Relaxed surfaces of CsSc17Hf5Se24S12 (P1)

Miller indices refer to the conventional cell with roughly a = 10.0 Å, b = 10.0 Å, c = 14.6 Å, alpha = 78.7°, beta = 98.4°, gamma = 85.9°. A slab's termination, or an adsorbate's site, needn't be the most stable one. Unless it was free, the lattice is the bulk crystal's, which may come from another functional.

A (001) slab (1 Cs, 5 Hf, 12 S, 17 Sc and 24 Se atoms), relaxed in r2SCAN+rVV10 with the first 27 atoms held:
59
Lattice="9.9979 0 0 0.7318 9.9822 0 0 0 31.5135" pbc="T T F"
Se 2.916 9.09 12.7
Sc 4.365 6.938 12.763
S 5.716 4.63 13.053
Se 8.588 0.119 13.425
Sc 0.754 7.918 13.612
Se 2.279 5.552 13.837
Hf 3.763 3.158 14.059
S 5.007 1.082 14.249
Sc 7.292 8.881 14.434
S 8.66 6.656 14.583
Se 1.559 2.09 15.001
Sc 3.68 9.819 15.071
Se 5.101 7.523 15.36
Cs 7.943 2.987 15.801
Se 1.51 8.482 16.144
Se 4.346 3.94 16.514
Sc 2.937 6.184 16.459
S 7.94 9.312 16.887
Sc 9.319 7.129 17.111
S 0.88 4.935 17.247
Hf 2.121 2.858 17.509
Se 3.615 0.468 17.671
Sc 5.873 8.096 17.917
Se 7.294 5.896 18.092
S 0.218 1.425 18.459
Se 3.695 6.919 18.808
Sc 2.243 9.081 18.765
Se 4.078 2.827 8.292
S 0.655 4.051 9.136
Sc 1.967 2.074 9.468
Se 9.825 0.589 9.672
Se 7.176 5.124 9.756
Sc 8.631 2.932 10.156
Hf 4.977 3.826 10.422
Se 3.655 6.128 10.363
Se 6.428 1.612 10.763
Se 9.933 7.154 11.144
Sc 8.595 9.516 11.066
Sc 1.477 4.959 11.297
S 2.933 2.782 11.666
S 6.603 8.047 12.041
Hf 7.866 5.827 12.239
Se 9.366 3.718 12.522
Se 6.518 2.312 19.012
Sc 8.022 0.195 19.339
S 10.031 7.93 19.428
S 2.992 3.261 19.829
Sc 4.469 1.069 20.233
Se 6.656 8.824 20.358
Sc 8.039 6.504 20.464
Se 9.475 4.428 20.723
Hf 0.908 2.206 21.081
Se 2.982 9.887 21.131
Sc 7.28 3.088 21.359
Se 8.751 0.937 21.805
Se 6.093 5.443 21.864
Sc 3.953 3.962 22.042
S 5.248 1.978 22.392
Se 1.832 3.232 23.198

A (-111) slab (2 Cs, 10 Hf, 24 S, 34 Sc and 48 Se atoms), relaxed in r2SCAN+rVV10 with the first 46 atoms held:
118
Lattice="14.655 0 0 -6.7857 14.3971 0 0 0 29.4135" pbc="T T F"
Hf -2.429 13.598 12.319
Sc 11.129 2.372 12.495
Se 7.775 9.585 12.486
S -3.243 11.161 12.606
Sc -0.057 4.109 12.673
Sc 3.476 5.637 12.836
S 0.003 12.674 12.789
Sc 6.835 7.076 13.049
S 3.539 14.282 12.957
Se 13.653 1.541 13.198
Se 2.416 3.138 13.337
Sc 10.248 8.817 13.257
Hf -0.934 10.219 13.332
Se 5.818 4.685 13.574
Hf 2.423 12.007 13.597
Sc 5.931 13.447 13.662
Se 9.352 6.352 13.781
Sc 1.498 0.605 13.924
Se -1.948 7.935 13.881
Se 1.501 9.605 14.056
Se 4.829 11.074 14.262
Se 8.312 12.694 14.464
S -2.932 14.311 14.584
Cs 7.301 1.561 14.829
S 10.777 3.099 15.066
Se -0.467 4.724 15.171
Se 2.995 6.351 15.374
Se 6.378 7.832 15.568
Sc 13.133 2.439 15.716
Se 9.83 9.489 15.757
Se -1.479 11.08 15.85
Sc 1.93 3.994 15.976
Sc 5.417 5.413 16.05
Se 2.03 12.765 16.035
Hf 8.76 7.202 16.305
Se 5.435 14.283 16.313
Se 0.974 1.478 16.441
Sc -2.393 8.593 16.397
Sc 1.016 10.322 16.62
S 4.272 3.105 16.71
Sc 4.399 11.791 16.834
S 7.9 4.752 16.862
Sc 7.906 13.327 16.948
S 11.118 6.274 17.037
Sc 3.503 0.686 17.133
Se 0.095 7.858 17.142
Se 7.02 2.919 8.155
Cs -6.285 13.954 8.312
Se -0.686 5.803 8.373
S 3.506 1.611 8.501
Se 2.735 7.451 8.523
Se 10.394 4.715 8.716
Se -4.995 10.697 8.77
Sc 5.836 0.954 9.13
Se 5.881 9.475 9.193
Se 1.619 14.151 9.323
Sc 9.175 2.478 9.382
Sc 12.716 3.934 9.556
Hf 1.46 5.625 9.696
Se -1.866 12.781 9.662
Sc 4.898 7.122 9.83
S 11.592 1.558 10.006
Sc 8.348 8.877 10.029
S 0.595 3.161 10.236
Sc -2.966 10.328 10.23
S 3.825 4.726 10.419
Se 7.427 6.354 10.415
Sc 0.516 11.992 10.442
Sc 3.894 13.647 10.614
Hf 2.977 2.358 10.666
S 10.675 8.035 10.841
Se -0.445 9.59 10.795
S 2.919 11.319 11.143
Se 6.274 12.727 11.115
Sc 9.858 5.598 11.158
Se -4.758 14.318 11.442
Se 5.368 1.54 11.638
Sc 5.332 10.295 11.603
Se 8.793 3.198 11.843
S 12.211 4.618 11.889
Se 0.992 6.443 12.055
S 4.504 7.879 12.184
Hf 10.319 3.815 17.393
S 3.353 9.567 17.438
Se 6.873 10.969 17.546
S -4.361 12.748 17.757
Se -0.956 14.214 17.776
Se 9.306 1.46 18.025
Sc 2.556 7.081 18.023
Se 12.661 3.104 18.241
Se 1.545 4.701 18.507
S 4.919 6.096 18.539
Sc -1.941 11.785 18.462
Se 8.309 7.827 18.849
S -2.805 9.407 18.801
Hf 11.693 0.732 19.017
Sc 3.911 3.817 19.031
Sc 7.332 5.425 19.173
Se 0.461 11.085 19.213
S 4.083 12.693 19.223
Sc 10.844 7.072 19.418
S 7.329 14.231 19.39
S 2.988 1.408 19.629
Sc -0.484 8.516 19.621
Sc 2.997 10.281 19.814
Hf 6.413 11.778 19.904
Se 9.71 4.624 19.996
Hf -4.83 13.484 20.012
Sc 5.475 0.579 20.235
Se 6.214 3.228 20.275
Se 2.002 7.966 20.433
Sc 8.804 2.047 20.528
Se -1.755 6.664 20.774
Se -2.568 12.705 20.927
Se 5.2 9.931 21.074
S 11.099 1.368 21.165
Se 8.618 11.612 21.225
Se 7.597 0.038 21.432

A (21-1) slab (3 Cs, 15 Hf, 36 S, 51 Sc and 72 Se atoms), relaxed in r2SCAN+rVV10 with the first 61 atoms held:
177
Lattice="17.251 0 0 -5.6175 18.3324 0 0 0 29.4698" pbc="T T F"
S 10.411 13.968 12.421
S 10.233 17.782 12.619
Se 15.348 3.078 12.697
Hf 0.165 1.494 12.908
Se 14.881 6.858 12.916
Se -2.767 10.681 12.925
Sc 12.093 16.002 12.921
S -3.065 14.506 13.003
Sc -0.27 5.2 13.09
Sc -0.732 9.005 13.199
Se 1.79 3.457 13.33
Sc -1.424 16.484 13.338
S -3.566 18.051 13.251
Se 1.395 7.289 13.367
Sc -1.155 12.69 13.359
Se 0.921 11.064 13.593
S 0.419 14.752 13.659
S 5.841 0.22 13.853
Se 5.447 3.885 13.977
Se 5.041 7.681 14.016
Hf 7.412 2.063 14.095
Se 4.625 11.434 14.148
Se 4.289 15.112 14.247
S 9.54 0.666 14.309
Sc 6.995 6.003 14.335
Se 9.134 4.269 14.47
Sc 6.568 9.73 14.467
Hf 6.216 13.453 14.53
Se 8.753 8.05 14.647
S 8.301 11.773 14.713
Sc 5.851 17.196 14.67
Sc 11.279 2.559 14.773
Se 7.962 15.512 14.824
Sc 10.924 6.408 14.865
S 13.127 0.812 15.067
Se 12.9 4.658 15.161
Se 12.549 8.433 15.244
Sc 9.576 17.594 15.163
Cs 12.132 12.169 15.33
Se -0.366 1.357 15.516
Se 11.627 15.912 15.45
S -0.573 5.179 15.637
Sc 14.566 6.721 15.569
Sc -3.991 17.92 15.842
Se -1.04 8.807 15.893
Sc 1.273 3.462 15.963
Sc 1.06 7.157 16.045
S -1.375 12.552 16.041
Se -1.843 16.295 16.048
Se 3.403 1.747 16.237
Hf 0.697 10.895 16.15
Sc 0.354 14.59 16.224
Sc 5.556 -0.001 16.358
S 3.008 5.33 16.414
Se 2.629 9.212 16.483
Hf 5.171 3.923 16.585
Se 2.296 12.898 16.56
Se 7.096 2.121 16.742
Se 1.87 16.659 16.68
S 6.685 5.802 16.85
S 6.506 9.617 17.049
Se 2.116 11.31 7.749
S 2.538 7.604 8.171
Se 6.665 0.649 8.276
S 6.399 4.565 8.297
Se 1.376 15.035 8.476
Sc 4.513 6.157 8.608
Hf 3.79 9.763 8.677
Sc 3.426 13.408 8.758
S 5.965 8.079 8.888
Se 5.542 11.658 8.949
Se 5.005 15.505 8.877
Sc 2.864 17.21 8.892
Se 10.188 0.957 9.144
Sc 8.07 2.571 9.061
Sc 8.015 6.296 9.081
Se 9.141 15.852 9.103
Se 14.278 1.28 9.239
S 9.708 4.584 9.257
Se 13.954 4.963 9.356
S 9.71 8.394 9.48
Se 9.322 11.985 9.546
Se 12.953 12.398 9.574
S 13.378 8.893 9.682
Sc 10.795 14.213 9.934
Hf 11.283 10.212 9.967
Sc 10.331 17.883 10.079
Hf 15.6 3.172 10.168
Se -4.695 16.183 10.224
Sc 15.083 6.978 10.336
S 0.392 1.589 10.407
Se 0.077 5.362 10.354
Sc -2.318 10.702 10.424
Sc 1.687 7.401 10.628
S -0.445 8.956 10.578
Sc -2.73 14.514 10.57
Se -0.692 12.801 10.672
Cs 4.174 1.87 10.828
Se -1.067 16.525 10.769
Se 3.827 5.779 11.007
Sc 1.024 14.886 11.041
Se 3.304 9.587 11.191
S 3.139 13.351 11.258
Sc 5.394 7.854 11.462
Sc 5.017 11.685 11.515
Sc 4.797 15.372 11.486
Se 2.65 17.004 11.517
S 7.951 2.403 11.632
Se 7.507 6.155 11.639
Hf 10.068 0.737 11.693
Sc 9.737 4.412 11.758
Se 7.166 9.93 11.838
Sc 9.318 8.141 11.962
S 6.766 13.524 11.986
Se 6.375 17.396 12.041
Se 11.669 2.729 12.121
Hf 8.881 12.14 12.092
Se 11.246 6.49 12.263
Se 10.857 10.289 12.447
Se 5.972 13.245 17.14
Se 10.768 2.497 17.35
Hf 8.028 11.687 17.282
Se 5.493 17.006 17.326
S 10.437 6.322 17.432
Sc 8.357 7.748 17.382
Sc 7.596 15.374 17.53
Sc 12.776 0.836 17.649
S 9.924 9.887 17.6
Se 9.684 13.618 17.727
Sc 12.109 8.286 17.797
Se 9.295 17.433 17.78
Sc 12.41 4.501 17.857
Se 14.522 2.84 17.961
S 13.986 6.603 18.062
Se -3.867 14.079 18.175
S 13.752 10.349 18.25
Se -4.249 17.982 18.468
Hf -1.949 12.199 18.574
Se 1.042 3.336 18.742
Se 0.611 6.936 18.713
Sc 3.039 1.623 18.785
Hf 2.661 5.342 18.8
S 0.24 10.865 18.781
Sc -2.334 16.25 18.896
Sc 2.154 9.042 19.018
Se -0.185 14.398 18.965
S 4.604 3.724 19.058
Sc 2.073 12.758 19.101
Se -0.557 18.235 19.144
Sc 1.621 16.58 19.257
Sc 5.716 9.454 19.401
Se 4.088 7.376 19.748
S 3.676 10.908 19.74
Cs 8.534 3.807 19.795
Sc 5.113 16.87 19.87
Se 7.804 7.871 19.957
Se 7.494 11.484 19.962
Se 3.417 14.774 19.979
Sc 9.624 9.814 20.054
S 7.319 15.326 20.111
Se 8.732 0.055 20.19
Se 12.457 0.559 20.341
Sc 9.191 13.607 20.258
S 12.241 4.377 20.391
Se 11.551 8.122 20.431
Sc 9.058 17.336 20.37
Hf 14.247 2.799 20.476
Sc 13.884 6.385 20.596
Hf 12.838 14.075 20.636
Sc 13.328 10.1 20.728
S 10.706 15.374 20.987
Se 11.092 11.845 21.094
Se -2.477 12.303 21.133
S -2.995 15.838 21.217
Se 15.676 4.705 21.251
Se 15.825 0.979 21.401
Se -2.313 8.461 21.664

A (1-20) slab (3 Cs, 15 Hf, 36 S, 51 Sc and 72 Se atoms), relaxed in r2SCAN+rVV10 with the first 62 atoms held:
177
Lattice="14.5017 0 0 0.8602 22.9899 0 0 0 28.8782" pbc="T T F"
S 2.285 19.457 12.285
Cs 0.036 0.012 12.392
S 13.055 3.542 12.434
Se 11.545 7 12.585
Se 10.066 10.55 12.685
Se 8.73 13.937 12.806
Sc 13.883 5.907 12.86
Sc 12.491 9.423 12.926
Se 7.196 17.451 12.898
Se 5.709 20.848 13.065
Se 3.328 1.462 13.155
Se 1.935 4.937 13.236
Hf 11.109 12.941 13.231
Hf 9.514 16.403 13.167
Se 0.45 8.405 13.382
S 13.464 11.821 13.39
Sc 5.731 0.394 13.492
S 11.979 15.411 13.54
Sc 8.172 19.888 13.47
Sc 4.423 3.81 13.629
S 10.596 18.718 13.638
S 6.749 2.751 13.78
Sc 3.007 7.388 13.819
Sc 1.414 10.929 13.883
Se 9.113 22.389 13.871
S 3.719 9.849 14.04
Se 5.341 6.279 14.076
Sc 9.138 1.872 14.23
Hf 12.923 17.775 14.254
Se 2.395 13.254 14.352
Se 0.878 16.818 14.427
Se 13.925 20.188 14.494
Se 11.551 0.787 14.574
Sc 4.795 12.134 14.65
Hf 1.931 19.254 14.684
Se 8.605 7.747 14.838
S 10.206 4.184 14.901
Sc 12.561 3.108 15.038
Se 5.712 14.617 15.038
Sc 10.954 6.651 15.087
S 7.216 11.273 15.139
Sc 9.51 10.191 15.308
S 4.216 18.281 15.28
Sc 8.174 13.633 15.438
S 2.822 21.559 15.371
S 0.43 2.247 15.545
Se 13.485 5.638 15.533
Sc 6.612 17.128 15.451
Sc 2.827 1.101 15.693
Se 12.001 9.093 15.688
Se 10.651 12.579 15.747
Se 9.106 16.156 15.841
Hf 5.286 20.644 15.753
Sc 1.468 4.6 15.993
Se 7.609 19.542 16.008
Se 5.233 0.072 16.095
Sc 14.577 8.13 16.065
Se 3.877 3.51 16.236
Se 2.394 7.04 16.327
S 0.869 10.496 16.487
Cs 13.982 14.041 16.593
S 12.5 17.571 16.636
Cs 1.41 9.356 8.327
Se 13.103 16.047 8.343
S 14.514 12.553 8.434
Se 11.636 19.602 8.502
Se 10.412 22.984 8.519
Se 8.027 3.489 8.653
Sc 0.858 14.73 8.844
Se 6.436 6.835 8.894
Se 4.849 10.474 8.905
Sc 13.936 18.446 9.019
S 11.386 4.598 9.104
Se 3.427 14.018 9.088
S 14.922 20.803 9.096
Se 9.7 8.424 9.196
Se 1.921 17.401 9.15
Hf 10.273 2.374 9.282
Hf 12.675 21.848 9.32
S 12.656 1.384 9.401
Sc 8.862 5.939 9.449
Sc 7.196 9.353 9.439
Se 6.799 15.254 9.35
S 8.213 11.671 9.45
Sc 5.97 12.883 9.556
S 5.096 18.903 9.629
Se 1.478 3.019 9.666
Sc 4.599 16.378 9.781
Sc 2.827 19.929 9.867
Se 3.827 22.21 9.961
Hf 13.493 3.68 10.105
Sc 10.407 10.773 10.107
Se 14.517 6.187 10.267
Se 12.877 9.738 10.358
Sc 6.007 21.039 10.499
Se 10 16.685 10.605
Se 6.269 0.586 10.743
S 11.566 13.132 10.684
Hf 2.378 5.126 10.767
Sc 13.956 12.085 10.756
Sc 12.345 15.575 10.824
S 8.594 20.241 10.887
S 4.755 4.25 11.021
Sc 10.874 19.123 11.045
S 3.377 7.489 11.097
Sc 7.137 3.09 11.19
Sc 9.522 22.549 11.191
S 1.868 11.2 11.368
Se 14.892 14.623 11.428
Hf 5.845 6.625 11.477
Sc 4.226 10.089 11.458
Se 13.408 18.025 11.523
Se 9.662 2.116 11.682
Sc 2.918 13.583 11.748
Se 12.024 21.537 11.692
Se 8.176 5.479 11.868
Sc 1.539 17.067 11.871
Se 6.633 9.04 11.956
Se 5.319 12.463 12.058
Se 3.851 16.017 12.229
Se 10.958 21.012 16.665
Se 8.632 1.605 16.839
Se 7.343 4.969 16.929
Se 5.781 8.533 17.024
Sc 13.279 19.966 17.079
Sc 11.036 0.434 17.189
Se 4.302 11.896 17.208
Se 2.822 15.486 17.271
Se 1.389 18.993 17.385
Hf 9.755 3.951 17.508
Hf 8.094 7.411 17.464
Se 14.405 22.42 17.476
S 12.032 2.867 17.553
S 10.56 6.479 17.767
Sc 6.807 10.936 17.75
Sc 5.233 14.474 17.766
S 9.214 9.755 17.879
Sc 3.91 17.851 17.92
S 6.237 16.771 18.015
Se 7.698 13.431 18.131
Sc 2.461 21.46 18.1
S 2.36 0.905 18.249
Sc 14.498 1.991 18.212
Hf 11.622 8.853 18.188
Se 4.807 20.336 18.286
Sc 8.812 15.985 18.429
Se 1.088 4.329 18.544
Se 13.947 7.789 18.615
Sc 3.499 3.218 18.789
Hf 0.485 10.311 18.834
Se 10.993 14.802 18.891
Sc 12.016 17.082 19.089
Sc 10.208 20.629 19.115
Sc 7.955 1.112 19.35
Se 12.467 10.959 19.266
S 9.716 18.106 19.303
Sc 5.057 8.073 19.444
S 5.746 2.353 19.467
Sc 6.722 4.663 19.457
S 1.283 12.554 19.524
Se 7.985 21.745 19.483
Hf 3.667 11.652 19.616
Se 4.258 5.588 19.699
Sc 2.116 15.175 19.694
Se 12.865 19.648 19.747
Se 10.48 0.017 19.811
S 2.602 9.366 19.76
S 14.334 16.277 19.863
Sc 0.878 18.562 19.915
Se 9.131 3.568 19.958
Se 7.517 7.174 20.005
Sc 13.95 22.318 20.083
Se 5.921 10.5 20.241
Se 4.434 13.982 20.373
Se 3.172 17.47 20.421
S 13.887 1.489 20.474
Se 1.689 20.993 20.562

A (-111) slab (2 Cs, 10 Hf, 24 S, 34 Sc and 48 Se atoms), relaxed in r2SCAN+rVV10 with the first 44 atoms held:
118
Lattice="14.655 0 0 -6.7857 14.3971 0 0 0 29.4215" pbc="T T F"
Sc -0.057 4.109 12.436
S -3.243 11.161 12.37
Sc 3.476 5.637 12.6
S 0.003 12.674 12.552
S 3.539 14.282 12.721
Sc 6.835 7.076 12.812
Se 13.653 1.541 12.961
Sc 10.248 8.817 13.02
Se 2.416 3.138 13.1
Hf -0.934 10.219 13.096
Se 5.818 4.685 13.337
Hf 2.423 12.007 13.361
Sc 5.931 13.447 13.425
Se 9.352 6.352 13.544
Se -1.948 7.935 13.645
Sc 1.498 0.605 13.687
Se 1.501 9.605 13.819
Se 4.829 11.074 14.025
Se 8.312 12.694 14.227
S -2.932 14.311 14.348
Cs 7.301 1.561 14.592
S 10.777 3.099 14.829
Se -0.467 4.724 14.935
Se 2.995 6.351 15.138
Se 6.378 7.832 15.331
Sc 13.133 2.439 15.479
Se 9.83 9.489 15.52
Se -1.479 11.08 15.613
Sc 1.93 3.994 15.739
Sc 5.417 5.413 15.813
Se 2.03 12.765 15.798
Hf 8.76 7.202 16.068
Se 5.435 14.283 16.077
Se 0.974 1.478 16.205
Sc -2.393 8.593 16.161
Sc 1.016 10.322 16.384
S 4.272 3.105 16.474
S 7.9 4.752 16.625
Sc 4.399 11.791 16.597
Sc 7.906 13.327 16.711
S 11.118 6.274 16.8
Sc 3.503 0.686 16.897
Se 0.095 7.858 16.906
Hf 10.27 3.881 17.077
Se 7.03 2.965 7.957
S 3.542 1.651 8.246
Se -0.737 5.921 8.247
Se 2.718 7.502 8.337
Se 10.399 4.71 8.482
Se -5.04 10.784 8.658
Sc 5.838 0.981 8.875
Se 5.88 9.474 8.978
Se 1.63 14.16 9.107
Sc 9.174 2.475 9.164
Sc 12.738 3.941 9.315
Se -1.861 12.795 9.432
Hf 1.436 5.675 9.5
Sc 4.889 7.13 9.608
S 11.578 1.581 9.827
Sc 8.358 8.911 9.812
S 0.587 3.22 10.019
Sc -2.987 10.329 9.986
S 3.809 4.746 10.2
Se 7.425 6.363 10.207
Sc 0.526 12.003 10.213
Hf 2.956 2.354 10.376
Sc 3.933 13.65 10.367
S 10.68 8.03 10.622
Se -0.435 9.596 10.584
Sc 9.861 5.602 10.892
S 2.926 11.321 10.926
Se 6.295 12.733 10.92
Se -4.808 14.338 11.169
Se 5.352 1.562 11.395
Sc 5.346 10.311 11.361
Se 8.783 3.217 11.631
S 12.213 4.627 11.663
Se 0.995 6.457 11.883
S 4.509 7.881 11.979
Hf -2.485 13.643 11.979
Sc 11.119 2.398 12.246
Se 7.777 9.601 12.293
S 3.357 9.565 17.227
Se 6.875 10.977 17.361
S -4.36 12.746 17.537
Se -0.955 14.223 17.576
Se 9.293 1.489 17.786
Sc 2.568 7.092 17.763
Se 12.619 3.119 17.976
Sc -1.937 11.782 18.199
Se 1.565 4.704 18.314
S 4.926 6.099 18.319
Se 8.314 7.833 18.637
S -2.798 9.399 18.579
Hf 11.671 0.724 18.725
Sc 3.95 3.815 18.783
Sc 7.337 5.437 18.945
Se 0.456 11.079 19.003
S 4.066 12.706 19.002
Sc 10.819 7.08 19.176
S 7.32 14.274 19.173
Sc -0.468 8.532 19.375
S 2.98 1.424 19.458
Sc 2.991 10.281 19.588
Hf 6.395 11.815 19.696
Se 9.714 4.644 19.776
Hf -4.812 13.488 19.785
Sc 5.481 0.57 20.025
Se 6.226 3.234 20.06
Se 1.997 7.956 20.205
Sc 8.812 2.071 20.28
Se -1.8 6.753 20.654
Se -2.562 12.696 20.701
S 11.144 1.408 20.913
Se 5.185 9.972 20.882
Cs -0.545 3.508 21.117
Se 8.584 11.697 21.066
Se 7.617 0.077 21.237

A (111) slab (2 Cs, 10 Hf, 24 S, 34 Sc and 48 Se atoms), relaxed in r2SCAN+rVV10 with the first 41 atoms held:
118
Lattice="13.6201 0 0 -3.2129 15.5884 0 0 0 29.7929" pbc="T T F"
Se 7.865 7.763 12.53
S 8.224 11.553 12.641
Sc 6.162 15.583 12.678
Sc 9.915 3.734 12.782
Se 8.803 15.226 12.998
Se 12.575 3.408 13.16
S -0.495 7.009 13.235
Se -0.069 10.766 13.414
Sc -2.184 14.9 13.371
S 0.389 14.479 13.522
Sc 2.115 6.496 13.631
Se 4.133 2.53 13.849
Sc 2.534 10.502 13.835
Se 4.678 6.263 13.966
Sc 6.721 2.26 14.18
Se 5.189 9.993 14.164
S 5.805 13.572 14.286
S 9.278 1.904 14.462
Sc 8.355 13.214 14.716
Se 9.942 5.554 14.788
Cs 10.405 9.259 14.894
Se 10.932 12.897 15.005
Hf 12.488 5.208 15.053
S 1.165 0.946 15.337
S 1.397 4.843 15.484
Sc 3.711 0.556 15.598
Se 2.043 8.426 15.605
Se 2.557 12.157 15.808
Sc 4.693 7.938 15.948
Se 6.311 0.291 15.96
Sc 5.13 11.941 16.155
S 6.834 3.942 16.285
Sc 9.383 3.509 16.431
Se 7.289 7.651 16.382
S 7.714 11.39 16.593
Se 8.288 15.016 16.654
Se 12.05 3.209 16.76
Sc -2.708 14.66 16.986
Sc 1.091 2.809 17.128
S -1.014 6.848 17.085
Se -0.641 10.668 17.245
Se 3.4 8.189 7.759
S 8.055 4.175 8.754
S 7.984 7.952 8.77
Hf 5.603 8.285 8.92
Se 9.648 15.052 8.904
Se 8.987 11.454 8.978
Se -0.657 3.676 9.133
Sc 10.431 3.767 9.275
S 0.01 7.209 9.711
Se 0.323 10.846 9.735
Sc -2.266 11.12 9.753
Sc -1.677 15.093 9.811
Se 4.741 2.479 9.884
Sc 2.464 6.918 9.861
S 0.799 14.527 10.016
Se 5.135 6.282 10.351
Sc 7.223 2.493 10.463
Sc 7.888 6.041 10.478
S 5.697 10.039 10.551
Se 6.147 13.881 10.611
Se 9.883 1.842 10.819
Sc 8.328 9.706 10.828
Sc 8.745 13.521 10.788
Se 10.492 5.702 10.979
Hf -0.466 5.138 11.178
S 10.951 9.237 11.201
Se -2.148 13.044 11.435
Se 2.096 4.88 11.529
Hf -0.232 8.935 11.514
Se 1.543 1.258 11.608
Hf 0.697 12.725 11.712
Hf 4.166 0.903 11.77
Se 2.529 8.582 11.874
S 3.034 12.22 12.076
Se 6.782 0.432 12.199
Sc 5.328 8.119 12.342
Sc 5.704 12.023 12.31
Se 7.299 4.222 12.4
Se -0.062 14.209 17.391
Sc 1.487 6.464 17.456
Sc 1.898 10.331 17.5
Se 3.664 2.417 17.595
S 4.193 6.182 17.704
Se 4.688 9.821 17.901
Hf 6.256 1.915 18.021
Hf 6.554 5.713 18.048
Se 8.897 1.582 18.184
Hf 7.447 9.559 18.27
Se 5.127 13.524 18.267
Se 9.385 5.37 18.354
S 9.887 9.178 18.549
Hf 7.693 13.295 18.591
Se 10.361 12.715 18.808
Se 0.565 1.006 18.982
Sc 12.09 4.901 19.014
Sc -1.094 8.796 18.996
Se 1.082 4.575 19.174
S 1.472 8.365 19.22
Sc 3.205 0.325 19.321
Sc -0.635 12.372 19.327
Se 2.093 12.121 19.501
S 6.422 3.928 19.794
Se 5.693 0.401 19.944
Sc 4.715 11.455 19.942
Sc 8.899 3.326 19.98
Sc 9.503 7.328 20.009
Se 6.921 7.555 20.066
S 7.197 11.202 20.096
Sc 10.409 14.639 20.502
Se 7.888 14.714 20.688
Se 11.861 6.94 20.79
Se 11.208 3.329 20.86
S -0.857 10.451 20.934
Sc 1.577 10.118 20.975
S -0.829 14.262 21.047
Cs 3.731 6.265 21.211
Se 3.908 9.973 21.917

A (11-1) slab (2 Cs, 10 Hf, 24 S, 34 Sc and 48 Se atoms), relaxed in r2SCAN+rVV10 with the first 43 atoms held:
118
Lattice="13.6201 0 0 -3.1966 16.093 0 0 0 28.9804" pbc="T T F"
Se 9.374 6.346 12.265
Sc 1.091 14.26 12.252
Se -1.605 9.058 12.487
Sc 11.952 6.416 12.748
S 1.165 11.725 12.753
Se 3.692 14.383 12.773
S 9.519 0.964 12.97
Sc 1.029 9.177 12.968
Se 12.058 3.718 13.165
Sc 3.711 11.716 13.222
Se 1.097 6.437 13.289
S 3.602 9.059 13.4
Hf 6.339 14.405 13.383
Sc 12.13 0.995 13.618
Se 6.311 11.861 13.648
Sc 1.087 3.72 13.761
Hf 3.865 6.556 13.832
Se 8.894 14.494 13.849
Se 1.073 1.136 14
Se 3.684 3.912 14.244
S 6.231 6.574 14.4
S 9.018 9.167 14.581
Sc 8.899 6.627 14.771
Se -2.12 11.935 14.753
Se 0.497 14.706 14.797
Se 6.337 1.404 15.051
Sc 11.568 9.315 15.121
Sc 0.505 12.004 15.235
S 9.001 4.028 15.306
S 11.437 6.663 15.295
Sc 3.113 14.81 15.396
Hf 8.883 1.424 15.487
Se 0.525 9.371 15.546
Sc 11.562 4.148 15.824
Se 3.151 12.163 15.825
Se 5.773 14.934 15.879
S 11.412 1.568 16.033
S 0.6 4.157 16.217
Se 3.144 6.846 16.383
Se 5.77 9.605 16.612
Hf 2.967 4.235 16.747
Sc 5.747 7.04 16.84
Se 8.368 12.354 16.77
S 2.367 5.384 8.227
Se 4.684 8.323 8.353
Se 7.36 11.115 8.372
Sc 2.628 3.034 8.743
Se 9.967 14.02 8.69
Se 7.358 5.869 8.813
S 2.311 0.517 8.892
Sc 4.872 5.743 8.911
Se -1.076 11.465 8.859
S 4.955 3.055 8.983
Sc 7.329 8.454 8.958
Sc 9.901 11.283 9.091
Hf -1.111 13.884 9.315
Se 9.932 8.674 9.405
Se 10.086 2.923 9.495
Sc 4.883 0.543 9.653
S 1.363 14.152 9.719
S 7.405 0.52 9.91
Se -1.076 5.934 10.187
Se 1.517 8.748 10.356
Hf 9.63 0.661 10.523
Sc 1.534 6.147 10.513
Sc 12.321 3.416 10.58
Se 4.099 11.43 10.589
Hf 4.08 8.868 10.782
S 6.821 14.243 10.813
Se 12.541 0.732 10.923
Sc 6.721 11.537 10.883
Se 1.464 3.397 11.047
Sc 9.36 14.103 11.234
S 4.116 6.232 11.324
Sc 1.673 0.749 11.476
Se 6.726 8.908 11.495
S 9.269 11.596 11.511
Se -1.602 14.143 11.826
Cs 6.944 3.692 11.91
Sc 9.386 9.017 11.914
Se 4.221 0.852 12.078
Se -2.641 14.991 16.938
Sc 8.333 9.758 16.961
S 3.259 1.617 17.107
Se 5.787 4.259 17.222
Hf 10.976 12.396 17.219
Se 8.434 7.009 17.442
Sc -0.024 15.006 17.411
S 10.89 9.808 17.642
Sc 5.851 1.517 17.713
Sc 8.553 4.32 17.929
Se -0.027 12.43 17.894
S 2.505 15.115 17.888
Se 8.508 1.648 18.152
Se 11.119 4.278 18.409
Sc 2.729 12.458 18.355
Sc 11.271 1.605 18.523
Cs 0.081 7.414 18.779
Sc 5.128 10.024 19.077
Se 2.606 10.086 19.117
S 2.693 4.426 19.246
Sc 7.757 12.842 19.175
Se 5.164 12.683 19.301
Hf 2.665 1.883 19.431
S 8.006 15.362 19.388
Sc 10.521 15.252 19.456
Se 0.036 1.836 19.613
Se 5.245 7.322 19.617
Sc 5.249 4.656 19.723
Se 7.785 10.123 19.757
S 10.278 12.679 19.801
Sc 7.945 7.368 20.005
Hf 10.698 10.084 20.115
Se -0.527 15.469 20.061
Se 5.132 2.065 20.282
Se 7.786 4.764 20.406
S -0.802 10.272 20.778
Se 10.204 7.744 21.051
